Relaxed structures: P21212 Pd7Se4(100) on Fm-3m Ag(111)

2 cells of Pd7Se4(100) on 15 of Ag(111), with [010] along [3-41]; the film is strained by +2.0% and −3.0% in the plane and +1.3% along its normal. The learned potential PET-MAD placed the film on the substrate, for up to three pairs of terminations. DFT then relaxed up to 6 Å on each side of the interface, with the rest of the substrate held and the rest of the film rigid, and the same atoms of each slab alone.

The interface (75 Ag, 56 Pd and 32 Se atoms), relaxed in r2SCAN+rVV10:
163
Lattice="-2.8869 10.0004 0 -10.1041 -2.5001 0 0 0 38.4" pbc="T T F"
Ag -10.103 -0.834 6.976
Ag -7.216 -0.834 6.976
Ag -4.329 -0.834 6.976
Ag -8.659 1.666 6.976
Ag -5.772 1.666 6.976
Ag -2.886 1.666 6.976
Ag -10.103 4.166 6.976
Ag -7.216 4.166 6.976
Ag -4.329 4.166 6.976
Ag -1.442 4.166 6.976
Ag -11.546 6.666 6.976
Ag -8.659 6.666 6.976
Ag -5.772 6.666 6.976
Ag -2.886 6.666 6.976
Ag -4.329 9.166 6.976
Ag -8.659 -0.004 9.335
Ag -5.773 -0.004 9.335
Ag -2.886 -0.004 9.335
Ag -10.103 2.496 9.335
Ag -7.216 2.496 9.335
Ag -4.329 2.496 9.335
Ag -1.442 2.496 9.335
Ag -11.546 4.996 9.335
Ag -8.659 4.996 9.335
Ag -5.773 4.996 9.335
Ag -2.886 4.996 9.335
Ag -10.103 7.497 9.335
Ag -7.216 7.497 9.335
Ag -4.329 7.497 9.335
Ag -2.886 9.997 9.335
Ag -8.661 -1.667 11.685
Ag -10.104 0.833 11.685
Ag -7.217 0.833 11.685
Ag -4.33 0.833 11.685
Ag -1.443 0.833 11.685
Ag -11.547 3.333 11.685
Ag -8.661 3.333 11.685
Ag -5.774 3.334 11.685
Ag -2.887 3.334 11.685
Ag -10.104 5.834 11.685
Ag -7.217 5.834 11.685
Ag -4.33 5.834 11.685
Ag -8.661 8.334 11.685
Ag -5.774 8.334 11.685
Ag -2.887 8.334 11.685
Ag -4.31 -0.857 14.046
Ag -10.107 -0.84 13.976
Ag -7.207 -0.832 14.014
Ag -2.877 1.648 14.017
Ag -8.653 1.718 14.03
Ag -5.774 1.654 14.047
Ag -10.113 4.146 14.017
Ag -7.176 4.144 14.009
Ag -4.28 4.153 14.028
Ag -2.853 6.639 14.014
Ag -11.525 6.674 14.037
Ag -8.659 6.675 14.024
Ag -5.77 6.653 14.021
Ag -4.315 9.173 14
Ag -1.41 4.16 14.063
Ag -8.744 0.057 16.224
Ag -8.646 4.909 16.217
Ag -4.252 7.529 16.231
Ag -5.69 4.912 16.322
Ag -10.063 -2.452 16.352
Ag -5.753 -0.062 16.364
Ag -2.856 -0.051 16.393
Ag -4.285 2.465 16.353
Ag -1.469 2.477 16.353
Ag -11.508 5.035 16.359
Ag -2.855 4.957 16.444
Ag -7.205 7.441 16.399
Ag -10.111 7.599 16.422
Ag -7.235 2.472 16.479
Ag -10.116 2.504 16.553
Pd -5.625 1.572 18.533
Pd -7.282 5.462 18.511
Pd -7.622 -0.351 18.559
Pd -2.794 1.551 18.616
Se -9.867 5.746 18.616
Pd -2.795 6.717 18.593
Pd -10.29 0.621 18.681
Se -5.231 6.96 18.693
Pd -4.021 9.165 18.672
Pd -8.559 7.828 18.897
Se -9.498 -1.746 19.419
Se -11.453 2.597 19.548
Se -4.349 -0.267 19.628
Pd -9.129 3.539 19.621
Se -6.561 3.475 19.658
Pd -4.458 4.778 19.718
Pd -11.518 5.694 20.393
Pd -6.56 7 20.676
Pd -1.232 1.73 20.784
Pd -6.361 0.465 20.852
Se -8.655 1.315 20.857
Se -3.517 2.685 20.854
Pd -10.378 8.023 21.015
Pd -5.258 9.297 21.065
Pd -7.419 3.162 21.944
Pd -2.298 4.494 21.85
Se -3.213 8.29 22.017
Se -8.402 7.082 22.16
Pd -9.617 5.055 22.392
Pd -4.495 6.29 22.371
Pd -10.074 0.624 22.695
Pd -4.995 1.882 22.669
Se -5.862 4.541 23.249
Se -8.589 -1.391 23.258
Se -3.511 -0.126 23.278
Pd -0.966 0.423 23.318
Se -10.917 3.283 23.268
Pd -6.046 -0.809 23.354
Pd -11.729 6.155 23.858
Pd -6.677 7.405 23.858
Pd -8.799 2.485 24.166
Pd -3.747 3.735 24.166
Se -6.624 1.439 24.459
Se -1.572 2.689 24.459
Pd -7.83 5.034 24.615
Pd -2.779 6.284 24.615
Pd -7.891 -0.37 25.477
Pd -2.839 0.88 25.477
Se -9.929 5.93 25.523
Se -4.877 7.18 25.523
Pd -8.614 7.862 25.933
Pd -3.562 9.112 25.933
Pd -10.208 1.098 26.164
Pd -5.156 2.348 26.164
Se -9.575 -1.515 26.77
Se -4.523 -0.264 26.77
Pd -9.225 3.756 26.793
Se -6.678 4.347 26.794
Pd -4.173 5.006 26.793
Se -1.626 5.597 26.794
Pd -11.509 5.546 27.367
Pd -6.457 6.796 27.367
Pd -6.587 0.559 27.697
Pd -1.535 1.809 27.697
Se -8.704 1.624 28.079
Se -3.651 2.874 28.079
Pd -10.509 7.991 28.066
Pd -5.457 9.241 28.066
Se -8.408 6.973 28.865
Se -3.356 8.223 28.865
Pd -7.256 3.429 29.042
Pd -2.204 4.679 29.042
Pd -9.509 4.942 29.387
Pd -4.457 6.192 29.387
Pd -10.23 0.557 29.726
Pd -5.178 1.807 29.726
Pd -6.211 -0.855 30.194
Pd -1.159 0.395 30.194
Se -8.671 -1.481 30.288
Se -3.619 -0.231 30.288
Pd -11.684 6.084 30.457
Pd -6.632 7.334 30.457
Se -11.074 3.586 30.662
Se -6.022 4.836 30.662
Pd -8.85 2.472 30.943
Pd -3.798 3.722 30.943
Se -6.817 1.242 31.399
Se -1.765 2.492 31.399

The strained slab of P21212 Pd7Se4(100) alone (56 Pd and 32 Se atoms), relaxed in r2SCAN+rVV10:
88
Lattice="-2.8869 10.0004 0 -10.1041 -2.5001 0 0 0 26.88" pbc="T T F"
Se -0.425 1.029 6.811
Se -5.457 6.71 6.787
Pd -7.711 5.694 7.038
Se -10.122 6.003 7.199
Pd -4.681 8.997 7.185
Pd -2.653 1.674 7.433
Pd -10.522 0.988 7.83
Pd -8.947 7.984 7.942
Se -6.912 3.676 8.049
Se -4.278 -0.265 8.087
Pd -8.668 -0.989 8.239
Pd -5.189 2.023 8.265
Pd -9.368 3.755 8.432
Se -1.636 5.528 8.39
Pd -3.737 6.72 8.469
Pd -11.547 5.594 9.097
Pd -6.48 6.91 9.075
Se -8.725 1.295 9.515
Pd -5.074 4.5 9.464
Pd -6.566 0.185 9.553
Pd -1.026 1.524 9.587
Se -3.28 2.596 9.703
Pd -5.335 9.219 9.784
Pd -10.408 7.688 10.176
Pd -7.417 3.164 10.552
Pd -2.385 4.652 10.625
Se -3.224 8.381 10.745
Se -8.151 7.006 10.807
Pd -9.512 5.063 11.133
Pd -4.53 6.451 11.3
Pd -10.124 0.709 11.403
Pd -4.974 1.815 11.356
Se -3.507 -0.13 11.993
Se -10.869 3.316 12.034
Se -5.833 4.511 11.993
Se -8.635 -1.349 12.097
Pd -6.002 -0.876 12.112
Pd -0.974 0.428 12.122
Pd -11.7 6.163 12.62
Pd -6.648 7.413 12.62
Pd -8.771 2.493 12.928
Pd -3.719 3.743 12.928
Se -6.595 1.447 13.221
Se -1.543 2.697 13.221
Pd -7.802 5.042 13.377
Pd -2.75 6.292 13.377
Pd -7.863 -0.362 14.239
Pd -2.811 0.888 14.239
Se -9.901 5.938 14.284
Se -4.849 7.188 14.284
Pd -8.586 7.87 14.695
Pd -3.534 9.12 14.695
Pd -10.179 1.106 14.925
Pd -5.127 2.356 14.925
Se -9.546 -1.507 15.532
Se -4.494 -0.256 15.532
Se -11.702 3.105 15.556
Pd -9.196 3.764 15.555
Se -6.65 4.355 15.556
Pd -4.144 5.014 15.555
Pd -11.481 5.554 16.129
Pd -6.429 6.804 16.129
Pd -6.559 0.567 16.459
Pd -1.507 1.817 16.459
Se -8.675 1.632 16.841
Se -3.623 2.882 16.841
Pd -10.481 7.999 16.828
Pd -5.429 9.249 16.828
Se -8.38 6.981 17.627
Se -3.328 8.231 17.627
Pd -7.227 3.437 17.804
Pd -2.175 4.687 17.804
Pd -9.481 4.95 18.149
Pd -4.429 6.2 18.149
Pd -10.202 0.565 18.488
Pd -5.15 1.815 18.488
Pd -6.183 -0.847 18.956
Pd -1.131 0.403 18.956
Se -8.643 -1.473 19.05
Se -3.591 -0.223 19.05
Pd -11.656 6.092 19.219
Pd -6.604 7.342 19.219
Se -11.046 3.594 19.424
Se -5.994 4.844 19.424
Pd -8.822 2.48 19.705
Pd -3.769 3.73 19.705
Se -6.789 1.25 20.161
Se -1.737 2.5 20.161

The interface (75 Ag, 56 Pd and 32 Se atoms), relaxed in r2SCAN+rVV10:
163
Lattice="-2.8869 10.0004 0 -10.1041 -2.5001 0 0 0 38.4" pbc="T T F"
Ag -10.103 -0.834 7.072
Ag -7.216 -0.834 7.072
Ag -4.329 -0.834 7.072
Ag -8.659 1.666 7.072
Ag -5.772 1.666 7.072
Ag -2.886 1.666 7.072
Ag -10.103 4.166 7.072
Ag -7.216 4.166 7.072
Ag -4.329 4.166 7.072
Ag -1.442 4.166 7.072
Ag -11.546 6.666 7.072
Ag -8.659 6.666 7.072
Ag -5.772 6.666 7.072
Ag -2.886 6.666 7.072
Ag -4.329 9.166 7.072
Ag -8.659 -0.004 9.431
Ag -5.773 -0.004 9.431
Ag -2.886 -0.004 9.431
Ag -10.103 2.496 9.431
Ag -7.216 2.496 9.431
Ag -4.329 2.496 9.431
Ag -1.442 2.496 9.431
Ag -11.546 4.996 9.431
Ag -8.659 4.996 9.431
Ag -5.773 4.996 9.431
Ag -2.886 4.996 9.431
Ag -10.103 7.497 9.431
Ag -7.216 7.497 9.431
Ag -4.329 7.497 9.431
Ag -2.886 9.997 9.431
Ag -8.661 -1.667 11.781
Ag -10.104 0.833 11.781
Ag -7.217 0.833 11.781
Ag -4.33 0.833 11.781
Ag -1.443 0.833 11.781
Ag -11.547 3.333 11.781
Ag -8.661 3.333 11.781
Ag -5.774 3.334 11.781
Ag -2.887 3.334 11.781
Ag -10.104 5.834 11.781
Ag -7.217 5.834 11.781
Ag -4.33 5.834 11.781
Ag -8.661 8.334 11.781
Ag -5.774 8.334 11.781
Ag -2.887 8.334 11.781
Ag -4.314 -0.831 14.049
Ag -7.263 -0.875 14.124
Ag -10.099 -0.84 14.13
Ag -5.791 1.681 14.111
Ag -2.905 1.679 14.089
Ag -10.072 4.115 14.07
Ag -7.171 4.129 14.122
Ag -5.761 6.641 14.106
Ag -2.9 6.644 14.12
Ag -11.544 6.659 14.125
Ag -8.677 6.653 14.106
Ag -4.329 9.154 14.118
Ag -8.656 1.641 14.249
Ag -4.292 4.179 14.19
Ag -1.436 4.21 14.167
Ag -5.797 -0.076 16.277
Ag -1.532 2.529 16.342
Ag -11.471 4.889 16.311
Ag -7.215 7.554 16.332
Ag -2.927 0.032 16.404
Ag -8.653 4.921 16.352
Ag -4.354 2.529 16.47
Ag -5.797 4.977 16.51
Ag -4.341 7.498 16.456
Ag -2.893 9.949 16.457
Ag -8.619 -0.089 16.595
Ag -7.25 2.494 16.617
Ag -10.07 7.369 16.585
Ag -10.117 2.466 16.674
Ag -2.884 5.029 16.757
Pd -7.462 6.046 18.483
Pd -2.569 8.145 18.526
Se -10.495 -0.263 18.631
Se -5.451 1.189 18.575
Pd -6.837 -0.823 18.767
Pd -1.688 0.154 18.818
Pd -9.955 4.632 18.791
Pd -4.649 5.992 18.82
Se -5.961 8.187 19.192
Pd -6.143 3.473 19.267
Pd -11.132 2.024 19.441
Se -8.598 2.628 19.426
Se -10.86 7.13 19.38
Se -3.491 3.895 19.457
Pd -3.738 1.233 20.248
Pd -8.818 0.117 20.334
Pd -4.947 -1.149 20.742
Se -11.759 4.218 20.662
Pd -8.935 6.383 20.661
Pd -3.941 7.718 20.721
Pd -9.95 -2.309 20.848
Se -6.703 5.399 20.792
Pd -7.912 3.547 21.717
Pd -2.862 4.875 21.687
Se -6.955 -0.177 21.852
Se -1.95 1.057 21.854
Pd -10.797 0.555 22.217
Pd -5.683 1.801 22.203
Pd -10.286 4.983 22.47
Pd -5.218 6.249 22.504
Se -6.738 8.285 23.036
Se -9.461 2.31 23.095
Se -4.387 3.592 23.078
Se -11.772 7.032 23.06
Pd -9.259 7.715 23.125
Pd -4.205 8.988 23.171
Pd -8.621 -0.516 23.665
Pd -3.569 0.734 23.665
Pd -11.553 3.152 23.971
Pd -6.501 4.402 23.971
Se -8.678 5.439 24.26
Se -3.626 6.689 24.26
Pd -7.471 1.853 24.417
Pd -2.419 3.103 24.417
Se -10.424 -0.302 25.327
Se -5.372 0.948 25.327
Pd -12.457 5.996 25.276
Pd -7.405 7.246 25.276
Pd -6.683 -0.988 25.734
Pd -1.631 0.262 25.734
Pd -10.148 4.535 25.97
Pd -5.096 5.785 25.97
Pd -11.113 1.884 26.584
Se -8.613 2.572 26.614
Pd -6.061 3.134 26.584
Se -3.561 3.822 26.614
Se -10.77 7.133 26.576
Se -5.718 8.383 26.576
Pd -8.815 0.093 27.123
Pd -3.763 1.343 27.123
Pd -8.704 6.319 27.521
Pd -3.652 7.569 27.521
Pd -9.839 -2.349 27.871
Pd -4.787 -1.099 27.871
Se -11.634 4.01 27.902
Se -6.582 5.26 27.902
Se -6.927 -0.146 28.665
Se -1.875 1.104 28.665
Pd -8.032 3.484 28.872
Pd -2.98 4.734 28.872
Pd -10.746 0.59 29.046
Pd -5.694 1.84 29.046
Pd -10.158 5.09 29.577
Pd -5.106 6.34 29.577
Pd -9.11 7.749 30.017
Pd -4.058 8.999 30.017
Se -11.716 7.135 30.101
Se -6.663 8.385 30.101
Pd -8.619 -0.443 30.394
Pd -3.567 0.808 30.394
Se -9.46 2.105 30.455
Se -4.407 3.355 30.455
Pd -11.611 3.284 30.892
Pd -6.559 4.534 30.892
Pd -7.2 1.912 31.233
Pd -2.148 3.162 31.233
Se -8.61 5.702 31.318
Se -3.558 6.952 31.318

The strained slab of P21212 Pd7Se4(100) alone (56 Pd and 32 Se atoms), relaxed in r2SCAN+rVV10:
88
Lattice="-2.8869 10.0004 0 -10.1041 -2.5001 0 0 0 26.88" pbc="T T F"
Se -10.57 -0.074 6.902
Se -5.518 1.175 6.903
Pd -7.621 7.231 7.01
Pd -2.572 8.484 7.008
Pd -6.72 -0.836 7.394
Pd -1.669 0.416 7.393
Pd -10.271 4.531 7.67
Pd -5.218 5.779 7.669
Se -10.895 7.192 8.001
Se -5.842 8.444 8.002
Se -8.714 2.612 8.164
Se -3.662 3.862 8.164
Pd -11.264 1.818 8.294
Pd -6.213 3.067 8.294
Pd -8.926 0.078 8.663
Pd -3.874 1.328 8.664
Pd -8.923 6.378 9.15
Pd -3.871 7.628 9.148
Pd -10.006 -2.301 9.437
Pd -4.954 -1.051 9.438
Se -11.833 4.084 9.434
Se -6.78 5.334 9.434
Se -7.127 -0.191 10.368
Se -2.074 1.059 10.368
Pd -8.026 3.48 10.408
Pd -2.974 4.73 10.408
Pd -10.836 0.48 10.798
Pd -5.784 1.73 10.798
Pd -10.296 5.008 11.066
Pd -5.244 6.259 11.065
Se -11.829 7.041 11.649
Se -6.776 8.292 11.649
Pd -9.312 7.726 11.684
Pd -4.26 8.975 11.683
Se -9.551 2.236 11.764
Se -4.499 3.486 11.764
Pd -8.672 -0.508 12.271
Pd -3.619 0.742 12.271
Pd -11.603 3.16 12.576
Pd -6.551 4.41 12.576
Se -8.728 5.447 12.866
Se -3.676 6.697 12.866
Pd -7.521 1.861 13.023
Pd -2.469 3.111 13.023
Se -10.474 -0.294 13.932
Se -5.422 0.956 13.932
Pd -12.507 6.004 13.882
Pd -7.455 7.254 13.882
Pd -6.734 -0.98 14.339
Pd -1.681 0.27 14.339
Pd -10.198 4.543 14.575
Pd -5.146 5.793 14.575
Pd -11.163 1.892 15.19
Se -8.663 2.58 15.219
Pd -6.111 3.142 15.19
Se -3.611 3.83 15.219
Se -10.82 7.141 15.182
Se -5.768 8.391 15.182
Pd -8.865 0.101 15.728
Pd -3.813 1.351 15.728
Pd -8.755 6.327 16.127
Pd -3.702 7.577 16.127
Pd -9.889 -2.341 16.476
Pd -4.838 -1.091 16.476
Se -11.684 4.018 16.507
Se -6.632 5.268 16.507
Se -6.977 -0.138 17.271
Se -1.925 1.112 17.271
Pd -8.082 3.492 17.478
Pd -3.03 4.742 17.478
Pd -10.796 0.598 17.652
Pd -5.744 1.848 17.652
Pd -10.208 5.098 18.183
Pd -5.156 6.348 18.183
Pd -9.16 7.757 18.623
Pd -4.108 9.007 18.623
Se -11.766 7.143 18.706
Se -6.714 8.393 18.706
Pd -8.669 -0.434 19
Pd -3.617 0.816 19
Se -9.51 2.113 19.061
Se -4.458 3.363 19.061
Pd -11.661 3.292 19.497
Pd -6.609 4.542 19.497
Pd -7.25 1.919 19.838
Pd -2.198 3.17 19.838
Se -8.66 5.71 19.924
Se -3.608 6.96 19.924

The interface (75 Ag, 56 Pd and 32 Se atoms), relaxed in r2SCAN+rVV10:
163
Lattice="-2.8869 10.0004 0 -10.1041 -2.5001 0 0 0 38.4" pbc="T T F"
Ag -10.103 -0.834 6.852
Ag -7.216 -0.834 6.852
Ag -4.329 -0.834 6.852
Ag -8.659 1.666 6.852
Ag -5.772 1.666 6.852
Ag -2.886 1.666 6.852
Ag -10.103 4.166 6.852
Ag -7.216 4.166 6.852
Ag -4.329 4.166 6.852
Ag -1.442 4.166 6.852
Ag -11.546 6.666 6.852
Ag -8.659 6.666 6.852
Ag -5.772 6.666 6.852
Ag -2.886 6.666 6.852
Ag -4.329 9.166 6.852
Ag -8.659 -0.004 9.211
Ag -5.773 -0.004 9.211
Ag -2.886 -0.004 9.211
Ag -10.103 2.496 9.211
Ag -7.216 2.496 9.211
Ag -4.329 2.496 9.211
Ag -1.442 2.496 9.211
Ag -11.546 4.996 9.211
Ag -8.659 4.996 9.211
Ag -5.773 4.996 9.211
Ag -2.886 4.996 9.211
Ag -10.103 7.497 9.211
Ag -7.216 7.497 9.211
Ag -4.329 7.497 9.211
Ag -2.886 9.997 9.211
Ag -8.661 -1.667 11.561
Ag -10.104 0.833 11.561
Ag -7.217 0.833 11.561
Ag -4.33 0.833 11.561
Ag -1.443 0.833 11.561
Ag -11.547 3.333 11.561
Ag -8.661 3.333 11.561
Ag -5.774 3.334 11.561
Ag -2.887 3.334 11.561
Ag -10.104 5.834 11.561
Ag -7.217 5.834 11.561
Ag -4.33 5.834 11.561
Ag -8.661 8.334 11.561
Ag -5.774 8.334 11.561
Ag -2.887 8.334 11.561
Ag -10.08 -0.806 13.923
Ag -7.258 -0.839 13.852
Ag -4.269 -0.843 13.863
Ag -2.852 1.641 13.917
Ag -5.75 1.709 13.859
Ag -10.123 4.15 13.91
Ag -7.197 4.163 13.889
Ag -4.286 4.163 13.91
Ag -1.426 4.169 13.941
Ag -11.552 6.63 13.884
Ag -8.65 6.676 13.859
Ag -5.752 6.667 13.916
Ag -4.321 9.154 13.922
Ag -8.638 1.66 13.97
Ag -2.885 6.656 13.954
Ag -5.785 -0.032 15.978
Ag -8.711 5.012 16.125
Ag -10.133 7.478 16.14
Ag -10.095 -2.431 16.183
Ag -4.237 2.504 16.241
Ag -5.672 4.971 16.187
Ag -7.255 7.583 16.211
Ag -10.096 2.541 16.319
Ag -7.139 2.52 16.265
Ag -1.415 2.485 16.262
Ag -2.848 5.039 16.343
Ag -4.315 7.497 16.318
Ag -2.826 0.005 16.35
Ag -11.562 4.998 16.371
Ag -8.626 -0.017 16.459
Se -5.497 1.083 18.293
Se -6.998 5.949 18.264
Pd -6.667 -1.072 18.434
Pd -8.144 3.806 18.499
Pd -3.026 8.769 18.516
Pd -1.595 3.92 18.57
Se -9.169 1.639 18.756
Se -10.614 6.735 18.76
Pd -3.166 1.6 18.938
Se -4.047 4.113 18.949
Se -5.489 9.073 18.969
Pd -4.714 6.561 19.057
Pd -7.572 7.687 19.841
Pd -9.221 -1.651 19.86
Pd -6.176 2.689 19.928
Pd -10.613 3.378 19.95
Se -1.082 2.166 20.28
Se -2.513 7.146 20.315
Pd -7.681 0.495 20.41
Pd -9.113 5.552 20.381
Pd -2.124 0.227 21.235
Pd -3.562 5.197 21.244
Se -5.826 -0.836 21.38
Se -7.291 4.203 21.429
Pd -4.733 1.242 21.754
Pd -6.174 6.274 21.76
Pd -1.15 3.958 21.934
Pd -2.591 8.966 21.924
Pd -7.981 -1.358 22.606
Se -8.758 1.15 22.581
Se -3.863 3.262 22.633
Pd -9.427 3.656 22.618
Se -10.201 6.151 22.574
Se -5.288 8.288 22.629
Pd -6.739 2.611 23.201
Pd -8.176 7.611 23.193
Pd -2.075 1.891 23.484
Pd -3.518 6.892 23.484
Se -10.193 -1.976 23.773
Se -11.636 3.024 23.773
Pd -3.798 -0.223 23.931
Pd -5.241 4.777 23.931
Pd -9.265 0.03 24.789
Se -5.631 1.142 24.84
Pd -10.708 5.03 24.789
Se -7.074 6.142 24.84
Pd -6.652 -0.962 25.247
Pd -8.096 4.038 25.247
Pd -1.58 3.799 25.483
Pd -3.023 8.8 25.483
Pd -3.436 1.632 26.134
Se -4.106 4.126 26.124
Pd -4.88 6.632 26.134
Se -5.549 9.126 26.124
Se -8.956 2 26.153
Se -10.399 7 26.153
Pd -6.139 2.738 26.691
Pd -7.583 7.738 26.691
Pd -9.335 -1.639 27.047
Pd -10.778 3.361 27.047
Se -1.228 2.209 27.335
Se -2.672 7.209 27.335
Pd -7.551 0.468 27.445
Pd -8.995 5.468 27.445
Pd -2.072 0.115 28.296
Pd -3.516 5.115 28.296
Se -5.677 -0.803 28.44
Se -7.12 4.197 28.44
Pd -4.662 1.393 28.634
Pd -6.106 6.393 28.634
Pd -1.179 3.887 29.148
Pd -2.622 8.887 29.148
Se -8.788 1.013 29.546
Se -10.232 6.013 29.546
Pd -7.957 -1.354 29.662
Pd -9.401 3.647 29.662
Pd -6.825 2.312 29.946
Se -3.545 3.074 29.911
Pd -8.268 7.312 29.946
Se -4.989 8.074 29.911
Pd -3.905 -0.462 30.399
Pd -5.348 4.539 30.399
Pd -1.897 1.408 30.619
Pd -3.341 6.408 30.619
Se -9.809 -2.104 31.227
Se -11.252 2.896 31.227
Pd -10.038 0.469 31.526
Pd -11.482 5.469 31.526

The strained slab of P21212 Pd7Se4(100) alone (56 Pd and 32 Se atoms), relaxed in r2SCAN+rVV10:
88
Lattice="-2.8869 10.0004 0 -10.1041 -2.5001 0 0 0 26.88" pbc="T T F"
Se -5.444 1.014 6.649
Se -6.888 6.014 6.649
Pd -6.599 -1.03 7.151
Pd -8.043 3.97 7.151
Pd -1.632 3.783 7.413
Pd -3.076 8.783 7.412
Se -9.153 1.801 7.481
Se -10.596 6.801 7.481
Se -4.061 4.06 7.816
Se -5.504 9.06 7.816
Pd -3.397 1.465 7.918
Pd -4.841 6.465 7.918
Pd -6.1 2.592 8.346
Pd -7.543 7.592 8.346
Pd -9.199 -1.653 8.636
Pd -10.643 3.348 8.637
Pd -7.673 0.521 9.026
Se -1.099 2.104 9.036
Pd -9.117 5.521 9.026
Se -2.543 7.105 9.036
Se -5.809 -0.901 9.973
Pd -2.152 0.137 10.025
Se -7.253 4.1 9.973
Pd -3.595 5.138 10.025
Pd -4.792 1.209 10.421
Pd -6.235 6.21 10.421
Pd -11.239 1.439 10.634
Pd -12.683 6.439 10.634
Se -8.733 1.136 11.241
Se -10.177 6.136 11.241
Pd -7.949 -1.353 11.268
Pd -9.392 3.648 11.268
Se -3.902 3.195 11.373
Se -5.346 8.195 11.373
Pd -6.743 2.605 11.872
Pd -8.186 7.605 11.872
Pd -2.075 1.881 12.174
Pd -3.518 6.881 12.174
Se -10.193 -1.986 12.464
Se -11.636 3.014 12.464
Pd -3.797 -0.233 12.621
Pd -5.241 4.767 12.621
Pd -9.264 0.019 13.48
Se -5.63 1.131 13.53
Pd -10.708 5.02 13.48
Se -7.074 6.131 13.53
Pd -6.652 -0.973 13.938
Pd -8.095 4.028 13.938
Pd -1.58 3.789 14.174
Pd -3.023 8.789 14.174
Pd -3.436 1.621 14.824
Se -8.955 1.989 14.843
Se -4.106 4.115 14.815
Pd -4.879 6.621 14.824
Se -10.399 6.989 14.843
Se -5.549 9.116 14.815
Pd -6.139 2.727 15.381
Pd -7.582 7.727 15.381
Pd -9.334 -1.649 15.737
Pd -10.778 3.351 15.737
Se -1.228 2.198 16.026
Se -2.671 7.199 16.026
Pd -7.551 0.457 16.135
Pd -8.994 5.457 16.135
Pd -2.072 0.104 16.986
Pd -3.515 5.104 16.986
Se -5.677 -0.814 17.13
Se -7.12 4.186 17.13
Pd -4.662 1.383 17.324
Pd -6.105 6.383 17.324
Pd -1.178 3.876 17.839
Pd -2.622 8.876 17.839
Se -8.788 1.003 18.236
Se -10.231 6.003 18.236
Pd -7.957 -1.364 18.352
Pd -9.4 3.636 18.352
Pd -6.824 2.301 18.637
Se -3.545 3.063 18.602
Pd -8.268 7.301 18.637
Se -4.989 8.063 18.602
Pd -3.904 -0.472 19.09
Pd -5.348 4.528 19.09
Pd -1.897 1.397 19.309
Pd -3.34 6.397 19.309
Se -9.808 -2.115 19.917
Se -11.252 2.885 19.917
Pd -10.038 0.458 20.217
Pd -11.481 5.458 20.217
